Relaxed point defects in Ti7NbN8 (Fm-3m)

Each is one defect in a periodic cell, named by the atoms that it adds and removes. Nearby atoms may have rearranged, and its site needn't be the most stable one. Unless it was free, the lattice is the bulk crystal's, which may come from another functional.

One Ti vacancy (N48Nb6Ti41), relaxed in r2SCAN:
95
Lattice="8.515 -4.2575 4.2575 8.515 4.2575 -4.2575 -4.2575 4.2575 8.515" pbc="T T T"
N 8.514 4.199 -2.16
N 6.388 2.134 -2.132
N 10.638 2.141 -2.125
Nb 8.514 4.314 -0.056
N 2.101 0.001 0.003
Nb 4.276 0.014 0.003
N 6.434 0 0.003
N 10.596 0.003 0
Nb 12.754 0.003 0.014
N 14.929 0.003 0.001
Ti 6.391 2.125 -0.008
N 8.513 2.111 -0.012
Ti 10.638 2.122 -0.006
N 4.248 2.169 0
N 12.783 2.168 0.002
Ti 4.258 4.258 0
N 6.351 4.257 0.001
Ti 0 0.057 0.057
Ti 2.078 2.136 0.061
Ti 4.258 -2.128 2.129
N 6.392 -2.125 2.141
N 10.642 -2.132 2.134
Ti 6.392 -0.006 2.122
N 8.517 -0.012 2.111
Ti 10.639 -0.008 2.125
Ti 2.077 0.062 2.134
Ti 14.952 0.061 2.136
N 2.201 2.13 2.128
Ti 4.323 2.124 2.134
N 6.414 2.131 2.127
Ti 8.515 2.129 2.129
N 10.616 2.127 2.131
Ti 12.707 2.134 2.124
Ti 2.078 4.197 2.122
N 4.248 4.257 2.088
Ti 6.391 4.266 2.132
N 8.513 4.269 2.146
Ti 4.258 6.398 2.14
N 6.388 6.39 2.124
N 4.248 0.002 2.168
N 12.782 0 2.169
N 8.516 -2.16 4.199
Ti 2.077 2.124 4.195
Ti 0 4.2 4.2
Nb 4.276 4.255 4.244
Ti 6.438 -2.124 4.32
Nb 8.517 -0.056 4.314
N 2.163 -0.001 4.259
Ti 4.258 0 4.258
N 6.352 0.001 4.256
N 10.679 0.001 4.257
N 4.248 2.09 4.256
Ti 6.392 2.136 4.263
N 8.517 2.146 4.269
Ti 10.639 2.132 4.266
N 12.782 2.088 4.257
N -0.001 2.16 4.316
N 2.101 4.254 4.257
N 6.434 4.255 4.257
Ti 8.515 4.259 4.259
N 10.596 4.257 4.255
Ti 2.129 6.386 4.258
N 4.25 6.433 4.259
Ti 6.365 6.374 4.273
N 4.268 -0.002 6.347
N -0.008 4.256 6.339
N 6.314 -2.13 6.387
Ti 6.438 -0.062 6.381
Ti 2.123 0.006 6.393
N 8.516 0.059 6.418
Ti -0.005 2.146 6.446
N 2.123 2.125 6.374
Ti 4.258 2.128 6.386
N 6.392 2.116 6.382
N 10.642 2.124 6.39
Ti 8.52 2.188 6.404
Ti 2.107 4.242 6.398
N 4.25 4.23 6.414
Ti -2.129 4.258 6.386
Ti 6.386 4.258 6.386
N 8.523 4.285 6.358
Ti 10.665 4.273 6.374
Ti 4.253 6.327 6.369
Ti 0 6.375 6.375
Ti 6.437 -2.136 8.454
Nb 4.239 -0.014 8.512
N 6.414 -0.001 8.512
N -0.008 2.101 8.543
Ti 2.129 2.129 8.515
Ti 6.408 2.141 8.499
N 8.523 2.082 8.513
N 4.265 2.157 8.487
Ti 4.258 4.256 8.514
Ti 4.262 2.111 10.584
N 4.265 0.002 10.691

One Nb vacancy (N48Nb5Ti42), relaxed in r2SCAN:
95
Lattice="8.515 -4.2575 4.2575 8.515 4.2575 -4.2575 -4.2575 4.2575 8.515" pbc="T T T"
N 8.518 4.248 -2.169
Nb 4.258 0.004 0.004
Ti 6.386 2.129 0
N 8.512 2.089 -0.009
Ti 10.636 2.115 0
N 12.77 2.14 -0.009
N 4.26 2.169 0.009
N 6.349 4.254 0.009
Nb 8.515 4.254 -0.004
Ti 6.381 6.374 -0.002
Ti 8.509 0.007 0.051
N 6.384 -2.128 2.127
Ti 8.515 -2.127 2.131
N 10.646 -2.131 2.13
Ti 2.129 0 2.129
Ti 6.378 0 2.142
N 8.512 0.009 2.118
Ti 10.644 0 2.129
N 12.775 -0.009 2.14
Ti 14.909 0 2.115
Ti -0.001 2.136 2.146
N 2.131 2.13 2.133
N 6.384 2.133 2.13
Ti 8.516 2.146 2.136
N 10.642 2.131 2.128
Ti 12.773 2.127 2.127
N 4.259 4.257 2.072
N 6.387 6.383 2.132
N 4.255 0.009 2.169
Ti 4.258 2.195 2.195
Ti 2.199 4.257 2.202
Ti 6.318 4.258 2.198
N 8.504 4.264 2.166
Ti 4.258 6.32 2.195
Ti 12.779 -0.007 4.206
Ti 8.522 -4.206 4.265
Ti 6.386 -2.129 4.258
N 8.518 -2.14 4.266
Ti 10.652 -2.115 4.257
Ti 4.251 -0.051 4.25
N 2.166 0.009 4.254
N 6.345 0.017 4.262
Nb 8.515 0.006 4.264
N 10.685 0.005 4.275
N 4.256 2.072 4.257
Ti 10.653 2.121 4.256
N 12.775 2.088 4.269
N 0.011 2.166 4.264
Ti 2.197 2.198 4.258
Ti 6.316 2.202 4.257
N 8.504 2.167 4.261
N 2.074 4.257 4.258
N 6.441 4.258 4.257
Ti 8.572 4.253 4.262
N 10.635 4.26 4.255
Ti 2.199 6.313 4.258
Ti 6.318 6.318 4.257
N 4.259 6.443 4.258
N 4.255 0.011 6.345
Ti 4.257 2.195 6.32
N 0.011 4.251 6.349
Ti 2.197 4.257 6.318
Ti 6.316 4.258 6.313
N 8.504 4.254 6.348
Ti 4.258 6.32 6.32
N 6.388 -2.13 6.388
Ti 2.134 -0.002 6.374
Ti 6.377 -0.002 6.379
N 8.526 0.004 6.424
Ti 0 2.129 6.386
N 2.128 2.132 6.383
N 6.385 2.132 6.383
Ti 8.515 2.129 6.386
N 10.645 2.126 6.389
Ti -2.134 4.26 6.398
N 4.256 4.258 6.443
Ti 10.653 4.259 6.394
Ti -0.001 6.369 6.379
N 2.131 6.382 6.385
N 6.384 6.385 6.382
Ti 8.516 6.379 6.369
Nb 4.258 0 8.515
N 6.395 -0.003 8.518
Ti 8.458 0.004 8.511
N -0.011 2.091 8.509
Ti 2.134 2.141 8.517
Ti 6.377 2.136 8.517
N 8.526 2.091 8.511
N 4.255 2.17 8.504
N -2.166 4.248 8.518
N 10.685 4.24 8.51
N 2.166 4.261 8.506
N 6.345 4.253 8.498
Nb 8.515 4.251 8.509
N 4.26 -0.011 10.685
